Relaxed crystal structures

Ni3Sb (Pmmn), relaxed in r2SCAN:
{"group": "Pmmn", "origin": 1, "cell": {"a": 5.274, "b": 4.244, "c": 4.479}, "sites": [["Sb", "2a", 0, 0, 0.6787], ["Ni", "2b", 0, 0.5, 0.3156], ["Ni", "4f", 0.2505, 0, 0.1727]]}

Ni3Sb (Cmcm), relaxed in r2SCAN:
{"group": "Cmcm", "cell": {"a": 3.722, "b": 15.326, "c": 3.724}, "sites": [["Sb", "4c", 0, 0.1719, 0.25], ["Ni", "4c", 0, 0.339, 0.25], ["Ni", "4c", 0, 0.947, 0.25], ["Ni", "4c", 0, 0.5519, 0.25]]}

Ni3Te (Cmcm), relaxed in r2SCAN:
{"group": "Cmcm", "cell": {"a": 3.832, "b": 14.799, "c": 3.844}, "sites": [["Te", "4c", 0, 0.1657, 0.25], ["Ni", "4c", 0, 0.3407, 0.25], ["Ni", "4c", 0, 0.9473, 0.25], ["Ni", "4c", 0, 0.5507, 0.25]]}

Ni3As (Cmcm), relaxed in r2SCAN:
{"group": "Cmcm", "cell": {"a": 3.542, "b": 15.044, "c": 3.555}, "sites": [["As", "4c", 0, 0.1595, 0.25], ["Ni", "4c", 0, 0.3111, 0.25], ["Ni", "4c", 0, 0.9403, 0.25], ["Ni", "4c", 0, 0.5576, 0.25]]}

Ni3Sn (Pmmn), relaxed in r2SCAN:
{"group": "Pmmn", "origin": 1, "cell": {"a": 5.278, "b": 4.226, "c": 4.496}, "sites": [["Sn", "2a", 0, 0, 0.6704], ["Ni", "2b", 0, 0.5, 0.3043], ["Ni", "4f", 0.2479, 0, 0.1688]]}

Ni3Sb (P-4m2), relaxed in r2SCAN:
{"group": "P-4m2", "cell": {"a": 3.596, "c": 13.441}, "sites": [["Sb", "1a", 0, 0, 0], ["Ni", "1b", 0.5, 0.5, 0], ["Ni", "2g", 0, 0.5, 0.139], ["Ni", "2g", 0, 0.5, 0.86], ["Ni", "2e", 0, 0, 0.265], ["Ni", "2f", 0.5, 0.5, 0.2636], ["Sb", "2g", 0, 0.5, 0.3952]]}

Ni3Sb (Cmcm), relaxed in r2SCAN:
{"group": "Cmcm", "cell": {"a": 3.689, "b": 30.324, "c": 3.689}, "sites": [["Sb", "4c", 0, 0.087, 0.25], ["Sb", "4c", 0, 0.212, 0.25], ["Ni", "4c", 0, 0.2969, 0.25], ["Ni", "4c", 0, 0.4123, 0.25], ["Ni", "4c", 0, 0.9725, 0.25], ["Ni", "4c", 0, 0.5267, 0.25], ["Ni", "4c", 0, 0.8522, 0.25], ["Ni", "4c", 0, 0.6477, 0.25]]}
